Relaxed surfaces of ScCo6Ge6 (P6/mmm)

Miller indices refer to the conventional cell with roughly a = 5.0 Å, c = 7.8 Å. A slab's termination, or an adsorbate's site, needn't be the most stable one. Unless it was free, the lattice is the bulk crystal's, which may come from another functional.

A (10-11) slab (36 Co, 36 Ge and 6 Sc atoms, net moment 2.7 μB), relaxed in r2SCAN with the first 32 atoms held:
78
Lattice="9.1745 0 0 2.7248 9.6214 0 0 0 26.2199" pbc="T T F"
Ge 1.862 4.669 10.594
Ge 3.225 9.48 10.594
Sc 5.087 1.158 11.223
Sc 6.45 5.968 11.223
Ge 9.675 2.457 11.852
Ge 11.037 7.267 11.852
Co 2.113 0.701 12.167
Co 2.794 3.106 12.167
Co 7.38 3.106 12.166
Co 3.475 5.511 12.167
Co 4.157 7.917 12.167
Co 8.743 7.917 12.166
Ge 7.282 0.536 12.507
Ge 5.087 3.756 12.481
Ge 8.644 5.347 12.507
Ge 6.45 8.567 12.481
Ge 3.725 1.543 13.739
Ge 1.53 4.763 13.713
Ge 5.087 6.354 13.739
Ge 2.893 9.574 13.713
Co 1.432 2.193 14.054
Co 6.018 2.193 14.053
Co 6.699 4.598 14.053
Co 2.794 7.004 14.054
Co 7.38 7.004 14.053
Co 8.062 9.409 14.053
Ge 8.312 2.843 14.368
Ge 9.675 7.653 14.368
Sc 3.725 4.142 14.997
Sc 5.087 8.952 14.997
Ge 6.95 0.63 15.626
Ge 8.312 5.441 15.626
Sc 7.551 3.002 7.639
Ge 3.401 4.227 8.001
Ge 4.581 9.009 8.015
Co 10.211 4.866 8.337
Co 8.855 0.133 8.422
Ge 6.5 0.584 8.476
Ge 7.923 5.644 8.469
Co 4.089 0.208 8.614
Co 4.911 2.384 8.572
Co 5.627 4.932 8.553
Co 6.107 7.22 8.591
Ge 11.114 7.289 8.723
Ge 0.704 2.357 8.751
Ge 7.926 8.123 9.828
Ge 2.833 1.885 9.906
Ge 4.13 6.579 9.86
Ge 6.467 3.363 10.047
Co 8.027 1.592 10.307
Co 4.141 4.049 10.29
Co 8.745 4.024 10.267
Co 9.419 6.38 10.314
Co 5.552 8.859 10.325
Co 10.108 8.85 10.33
Co 4.671 1.251 15.929
Co 9.96 3.707 15.913
Co 5.985 6.062 15.895
Co 10.603 6.07 15.89
Co 11.292 8.54 15.905
Co 9.241 1.275 15.953
Ge 2.345 1.936 16.173
Ge 5.979 3.414 16.313
Ge 3.611 6.798 16.392
Ge 7.407 8.342 16.36
Ge 8.108 2.942 17.469
Ge 9.598 7.632 17.497
Co 3.901 2.915 17.648
Co 4.723 5.091 17.606
Co 5.43 7.7 17.629
Co 3.185 0.367 17.667
Ge 2.312 4.716 17.744
Co 9.132 5.167 17.798
Ge 3.614 9.276 17.751
Co 7.775 0.433 17.883
Ge 5.411 1.072 18.219
Ge 6.956 5.911 18.205
Sc 1.261 2.297 18.581

A (10-11) slab (36 Co, 36 Ge and 6 Sc atoms), relaxed in r2SCAN with the first 30 atoms held:
78
Lattice="9.1745 0 0 2.7248 9.6214 0 0 0 25.591" pbc="T T F"
Ge 3.225 1.685 10.594
Ge 4.587 6.496 10.594
Sc 7.812 2.984 11.223
Sc 9.175 7.795 11.223
Ge 3.225 4.283 11.852
Ge 4.587 9.094 11.852
Co 4.157 0.122 12.167
Co 8.743 0.122 12.166
Co 4.838 2.527 12.167
Co 5.519 4.933 12.167
Co 10.105 4.933 12.166
Co 6.2 7.338 12.167
Ge 6.45 0.772 12.481
Ge 0.832 2.363 12.507
Ge 7.812 5.582 12.481
Ge 2.195 7.173 12.507
Ge 2.893 1.779 13.713
Ge 6.45 3.37 13.739
Ge 4.255 6.59 13.713
Ge 7.812 8.181 13.739
Co 8.062 1.614 14.053
Co 4.157 4.019 14.054
Co 8.743 4.02 14.053
Co 9.424 6.425 14.053
Co 5.519 8.83 14.054
Co 10.105 8.83 14.053
Ge 1.862 4.669 14.368
Ge 3.225 9.48 14.368
Sc 5.087 1.158 14.997
Sc 6.45 5.968 14.997
Sc 8.955 0.002 7.601
Sc 10.317 4.812 7.601
Ge 4.696 1.193 7.997
Ge 6.058 6.004 7.997
Co 2.448 1.914 8.371
Ge 9.25 2.522 8.419
Co 3.811 6.725 8.371
Ge 10.612 7.333 8.419
Co 6.935 1.942 8.58
Co 7.613 4.234 8.588
Co 8.297 6.752 8.58
Co 8.975 9.045 8.588
Ge 3.459 4.222 8.742
Ge 4.821 9.032 8.742
Ge 5.573 3.663 9.876
Ge 6.935 8.474 9.876
Ge 7.832 0.354 10.045
Ge 9.195 5.165 10.045
Co 0.922 1.036 10.261
Co 5.534 1.094 10.293
Co 1.583 3.4 10.28
Co 2.285 5.847 10.261
Co 6.896 5.905 10.293
Co 2.945 8.211 10.28
Ge 9.616 2.455 15.634
Ge 10.978 7.266 15.634
Co 2.093 0.702 15.908
Co 2.764 3.048 15.885
Co 7.339 3.165 15.905
Co 3.456 5.513 15.908
Co 4.127 7.859 15.885
Co 8.702 7.976 15.905
Ge 7.41 0.465 16.325
Ge 8.773 5.276 16.325
Ge 4.945 3.758 16.397
Ge 6.307 8.569 16.397
Ge 1.806 4.653 17.51
Ge 3.169 9.464 17.51
Co 6.002 1.981 17.584
Co 7.365 6.792 17.584
Ge 3.632 1.501 17.675
Co 6.752 4.593 17.696
Ge 4.994 6.312 17.675
Co 8.115 9.404 17.696
Co 1.341 2.191 17.821
Co 2.704 7.002 17.821
Ge 8.207 2.692 18.192
Ge 9.57 7.503 18.192

A (10-10) slab (24 Co, 24 Ge and 4 Sc atoms), relaxed in r2SCAN with the first 26 atoms held:
52
Lattice="4.9999 0 0 0 7.6924 0 0 0 30.7768" pbc="T T F"
Ge 2.5 0 11.78
Ge 2.5 3.846 11.78
Co 1.25 1.923 12.502
Co 3.75 1.923 12.502
Co 1.25 5.77 12.502
Co 3.75 5.77 12.502
Ge 0 0 13.223
Ge 0 3.846 13.223
Sc 2.5 0 14.667
Co 0 1.923 14.667
Ge 2.5 2.617 14.667
Ge 2.5 5.075 14.667
Co 0 5.77 14.667
Ge 0 0 16.11
Ge 0 3.846 16.11
Co 1.25 1.923 16.832
Co 3.75 1.923 16.832
Co 1.25 5.77 16.832
Co 3.75 5.77 16.832
Ge 2.5 0 17.553
Ge 2.5 3.846 17.553
Sc 0 0 18.997
Co 2.5 1.923 18.997
Ge 0 2.617 18.997
Ge 0 5.075 18.997
Co 2.5 5.77 18.997
Ge 0 0.004 7.31
Ge 0 3.85 7.512
Co 1.181 1.911 8.253
Co 3.819 1.911 8.253
Co 1.181 5.788 8.253
Co 3.819 5.788 8.253
Ge 2.5 0.003 8.625
Ge 2.5 3.849 8.639
Sc 0 0.001 10.251
Co 2.5 1.93 10.319
Co 2.5 5.764 10.319
Ge 0 2.634 10.452
Ge 0 5.061 10.453
Ge 2.5 0 20.436
Ge 2.5 3.846 20.511
Co 1.245 1.915 21.132
Co 3.755 1.915 21.132
Co 1.245 5.778 21.132
Co 3.755 5.778 21.132
Ge 0 0 21.953
Ge 0 3.846 22.046
Sc 2.5 0 23.25
Co 0 1.866 23.329
Ge 2.5 2.611 23.304
Ge 2.5 5.081 23.304
Co 0 5.826 23.329

A (0001) slab (24 Co, 24 Ge and 4 Sc atoms, net moment 6.4 μB), relaxed in r2SCAN with the first 20 atoms held:
52
Lattice="4.9999 0 0 0 8.6601 0 0 0 30.2847" pbc="T T F"
Co 2.5 0 13.219
Co 1.25 2.165 13.219
Co 3.75 2.165 13.219
Co 0 4.33 13.219
Co 1.25 6.495 13.219
Co 3.75 6.495 13.219
Ge 0 0 13.914
Ge 2.5 4.33 13.914
Ge 2.5 1.443 15.142
Ge 0 2.887 15.142
Ge 0 5.773 15.142
Ge 2.5 7.217 15.142
Ge 0 0 16.371
Ge 2.5 4.33 16.371
Co 2.5 0 17.066
Co 1.25 2.165 17.066
Co 3.75 2.165 17.066
Co 0 4.33 17.066
Co 1.25 6.495 17.066
Co 3.75 6.495 17.066
Ge 0 5.796 7.409
Ge 2.5 7.062 7.441
Ge 0 0.16 8.53
Ge 2.5 4.306 8.468
Co 2.5 0.018 9.25
Co 0 4.322 9.292
Co 1.253 2.227 9.427
Co 3.747 2.227 9.427
Co 1.239 6.502 9.452
Co 3.761 6.502 9.452
Sc 2.5 4.357 11.221
Sc 0 8.637 11.242
Ge 2.5 1.417 11.305
Ge 0 2.91 11.329
Ge 0 5.755 11.325
Ge 2.5 7.238 11.308
Ge 2.5 1.425 18.96
Ge 0 2.908 18.977
Sc 2.5 4.307 19.042
Ge 0 5.747 18.98
Ge 2.5 7.24 18.955
Sc 0 0.027 19.064
Co 1.261 2.172 20.833
Co 3.739 2.172 20.833
Co 1.247 6.557 20.857
Co 3.753 6.557 20.857
Co 0 4.348 21.035
Co 2.5 8.652 20.993
Ge 2.5 4.49 21.754
Ge 0 8.636 21.817
Ge 0 2.732 22.844
Ge 2.5 1.465 22.876

A (11-22) slab (36 Co, 36 Ge and 6 Sc atoms, net moment 6.4 μB), relaxed in r2SCAN with the first 28 atoms held:
78
Lattice="8.6601 0 0 0 9.1745 0 0 0 27.4759" pbc="T T F"
Co 4.33 3.838 11.642
Co 0 8.424 11.642
Ge 0 3.255 12.02
Ge 2.887 2.225 12.69
Ge 5.773 2.225 12.69
Co 2.165 4.519 12.69
Co 6.495 4.519 12.69
Ge 1.443 6.812 12.69
Sc 4.33 6.812 12.69
Ge 7.217 6.812 12.69
Co 2.165 9.105 12.69
Co 6.495 9.105 12.69
Ge 0 1.195 13.36
Co 4.33 0.612 13.738
Co 0 5.2 13.738
Ge 4.33 4.618 14.116
Co 2.165 1.293 14.786
Co 6.495 1.293 14.786
Ge 1.443 3.587 14.786
Ge 7.217 3.587 14.786
Co 2.165 5.881 14.786
Co 6.495 5.881 14.786
Sc 0 8.174 14.786
Ge 2.887 8.174 14.786
Ge 5.773 8.174 14.786
Ge 4.33 2.557 15.456
Co 0 1.974 15.834
Co 4.33 6.563 15.834
Co 0 5.644 7.794
Ge 0 0.878 7.912
Ge 1.558 3.893 8.261
Ge 7.103 3.893 8.261
Ge 2.876 8.528 8.383
Ge 5.785 8.528 8.383
Co 2.234 1.641 8.523
Co 6.426 1.641 8.523
Sc 4.33 4.353 8.512
Co 2.055 6.284 8.616
Co 6.605 6.284 8.616
Ge 0 7.782 9.112
Co 4.33 7.016 9.513
Co 0 2.525 9.64
Ge 4.33 1.959 9.885
Sc 0 5.382 10.434
Ge 1.456 0.846 10.579
Ge 7.204 0.846 10.579
Co 2.198 3.15 10.571
Co 6.462 3.15 10.571
Ge 2.885 5.433 10.623
Ge 5.775 5.433 10.623
Co 2.16 7.727 10.608
Co 6.501 7.727 10.608
Ge 4.33 9.008 11.183
Ge 0 5.979 16.293
Ge 1.445 0.379 16.853
Ge 7.215 0.379 16.853
Co 2.132 2.662 16.905
Co 6.528 2.662 16.905
Ge 2.874 4.966 16.897
Ge 5.786 4.966 16.897
Co 2.17 7.26 16.868
Co 6.49 7.26 16.868
Sc 4.33 0.43 17.042
Ge 0 3.853 17.591
Co 4.33 3.287 17.836
Co 0 7.971 17.963
Ge 4.33 7.204 18.364
Co 2.275 8.702 18.86
Co 6.385 8.702 18.86
Sc 0 1.459 18.964
Co 2.096 4.171 18.953
Co 6.564 4.171 18.953
Ge 1.454 6.459 19.093
Ge 7.206 6.459 19.093
Ge 2.773 1.919 19.215
Ge 5.888 1.919 19.215
Ge 4.33 4.934 19.564
Co 4.33 0.168 19.682

A (11-20) slab (36 Co, 36 Ge and 6 Sc atoms), relaxed in r2SCAN with the first 30 atoms held:
78
Lattice="7.6924 0 0 0 8.6601 0 0 0 29.8997" pbc="T T F"
Co 1.923 2.165 12.45
Co 5.77 2.165 12.45
Co 1.923 6.495 12.45
Co 5.77 6.495 12.45
Sc 0 0 13.7
Ge 2.617 0 13.7
Ge 5.075 0 13.7
Ge 0 2.887 13.7
Ge 3.846 2.887 13.7
Co 1.923 4.33 13.7
Co 5.77 4.33 13.7
Ge 0 5.773 13.7
Ge 3.846 5.773 13.7
Co 1.923 2.165 14.95
Co 5.77 2.165 14.95
Co 1.923 6.495 14.95
Co 5.77 6.495 14.95
Co 1.923 0 16.2
Co 5.77 0 16.2
Ge 0 1.443 16.2
Ge 3.846 1.443 16.2
Sc 0 4.33 16.2
Ge 2.617 4.33 16.2
Ge 5.075 4.33 16.2
Ge 0 7.217 16.2
Ge 3.846 7.217 16.2
Co 1.923 2.165 17.45
Co 5.77 2.165 17.45
Co 1.923 6.495 17.45
Co 5.77 6.495 17.45
Co 5.779 1.978 7.776
Co 1.913 6.683 7.776
Ge 0.138 2.891 8.317
Ge 7.554 5.77 8.318
Ge 3.756 2.961 8.478
Ge 3.936 5.7 8.479
Sc 0 0 8.751
Ge 2.639 0.068 8.806
Ge 5.053 8.592 8.806
Co 5.815 4.282 8.86
Co 1.877 4.379 8.86
Co 1.914 2.092 9.816
Co 5.778 6.568 9.816
Co 5.773 2.172 10
Co 1.92 6.489 10
Sc 0 4.33 10.938
Co 5.774 0.02 11.227
Ge 0.04 1.463 11.19
Ge 3.81 1.454 11.174
Ge 2.624 4.309 11.249
Ge 5.068 4.351 11.249
Ge 3.882 7.206 11.175
Ge 7.653 7.197 11.19
Co 1.918 8.64 11.227
Ge 5.068 0.021 18.651
Ge 3.882 2.876 18.726
Ge 7.653 2.867 18.71
Co 1.918 4.31 18.673
Co 5.774 4.35 18.673
Ge 0.04 5.793 18.71
Ge 3.81 5.784 18.725
Ge 2.625 8.639 18.651
Sc 0 0 18.961
Co 1.92 2.158 19.9
Co 5.773 6.502 19.9
Co 5.779 2.238 20.084
Co 1.914 6.422 20.084
Co 1.878 0.048 21.04
Co 5.815 8.612 21.04
Sc 0 4.33 21.149
Ge 5.054 4.262 21.094
Ge 2.639 4.398 21.094
Ge 3.937 1.369 21.422
Ge 3.756 7.29 21.421
Ge 7.554 1.439 21.583
Ge 0.138 7.22 21.582
Co 1.914 2.352 22.123
Co 5.779 6.307 22.123
